Relaxed structures: Im-3m Fe(100) on F-43m CdTe(100)

5 cells of Fe(100) on 2 of CdTe(100), with [012] along [001]; the film is strained by +2.2% and +2.2% in the plane and −2.5% along its normal. The learned potential PET-MAD placed the film on the substrate, for up to three pairs of terminations. DFT then relaxed up to 6 Å on each side of the interface, with the rest of the substrate held and the rest of the film rigid, and the same atoms of each slab alone.

The interface (Cd14Fe45Te14), relaxed in r2SCAN+rVV10:
73
Lattice="4.6152 4.6152 0 -4.6152 4.6152 0 0 0 46.08" pbc="T T F"
Te -0.323 2.311 6.846
Cd 2.305 2.304 6.811
Te 0.319 6.923 6.842
Cd 0 0.001 8.523
Cd 0 4.618 8.526
Te -2.309 4.63 10.173
Te 2.308 4.602 10.173
Cd -2.308 2.308 11.798
Cd 2.308 2.308 11.798
Te 0 2.308 13.43
Te 0 6.923 13.43
Cd 0 0 15.061
Cd 0 4.615 15.061
Te -2.308 4.615 16.693
Te 2.308 4.615 16.693
Cd -2.308 2.308 18.325
Cd 2.308 2.308 18.325
Te 0 2.308 19.957
Te 0 6.923 19.957
Cd 0 0 21.588
Cd 0 4.615 21.588
Te 2.289 4.35 23.178
Te -2.24 4.981 23.302
Cd 1.99 6.972 23.94
Cd 1.838 3.551 25.947
Cd -0.849 4.776 26.21
Te 0.119 7.566 26.314
Te -1.278 1.836 26.557
Fe 0.502 2.942 28.125
Fe -2.567 3.877 28.143
Fe 1.231 5.497 28.074
Fe -1.744 6.538 28.077
Fe 4.092 4.672 28.252
Fe -1.514 1.948 29.487
Fe -0.621 4.725 29.483
Fe 0.307 7.426 29.503
Fe 2.193 3.789 29.55
Fe -3.369 5.645 29.565
Fe 0.31 2.878 30.903
Fe -2.439 3.767 30.892
Fe 4.024 4.708 30.918
Fe 1.248 5.634 30.888
Fe -1.51 6.552 30.913
Fe -1.522 1.942 32.294
Fe 2.169 3.787 32.306
Fe -0.598 4.713 32.295
Fe -3.363 5.637 32.309
Fe 0.331 7.476 32.297
Fe 0.326 2.866 33.683
Fe -2.443 3.789 33.683
Fe 4.018 4.712 33.683
Fe 1.249 5.635 33.683
Fe -1.52 6.558 33.683
Fe -1.52 1.943 35.075
Fe 2.172 3.789 35.075
Fe -0.597 4.712 35.075
Fe -3.366 5.635 35.075
Fe 0.326 7.481 35.075
Fe 0.326 2.866 36.468
Fe -2.443 3.789 36.468
Fe 4.018 4.712 36.468
Fe 1.249 5.635 36.468
Fe -1.52 6.558 36.468
Fe -1.52 1.943 37.86
Fe 2.172 3.789 37.86
Fe -0.597 4.712 37.86
Fe -3.366 5.635 37.86
Fe 0.326 7.481 37.86
Fe 0.326 2.866 39.252
Fe -2.443 3.789 39.252
Fe 4.018 4.712 39.252
Fe 1.249 5.635 39.252
Fe -1.52 6.558 39.252

The strained slab of Im-3m Fe(100) alone (Fe45), relaxed in r2SCAN+rVV10:
45
Lattice="4.6152 4.6152 0 -4.6152 4.6152 0 0 0 25.6" pbc="T T F"
Fe 0.338 2.883 7.305
Fe -2.432 3.806 7.305
Fe 4.03 4.729 7.305
Fe 1.261 5.653 7.305
Fe -1.508 6.576 7.305
Fe -1.508 1.96 8.601
Fe 2.184 3.806 8.601
Fe -0.585 4.729 8.601
Fe -3.354 5.652 8.601
Fe 0.338 7.499 8.601
Fe 0.338 2.883 10.017
Fe -2.432 3.806 10.017
Fe 4.03 4.729 10.017
Fe 1.261 5.652 10.017
Fe -1.508 6.575 10.017
Fe -1.508 1.96 11.414
Fe 2.184 3.806 11.414
Fe -0.585 4.729 11.414
Fe -3.355 5.652 11.414
Fe 0.338 7.498 11.414
Fe 0.338 2.883 12.8
Fe -2.432 3.806 12.8
Fe 4.03 4.729 12.8
Fe 1.261 5.652 12.8
Fe -1.508 6.575 12.8
Fe -1.508 1.96 14.192
Fe 2.184 3.806 14.192
Fe -0.585 4.729 14.192
Fe -3.354 5.652 14.192
Fe 0.338 7.498 14.192
Fe 0.338 2.883 15.585
Fe -2.432 3.806 15.585
Fe 4.03 4.729 15.585
Fe 1.261 5.652 15.585
Fe -1.508 6.575 15.585
Fe -1.508 1.96 16.977
Fe 2.184 3.806 16.977
Fe -0.585 4.729 16.977
Fe -3.354 5.652 16.977
Fe 0.338 7.498 16.977
Fe 0.338 2.883 18.369
Fe -2.432 3.806 18.369
Fe 4.03 4.729 18.369
Fe 1.261 5.652 18.369
Fe -1.508 6.575 18.369
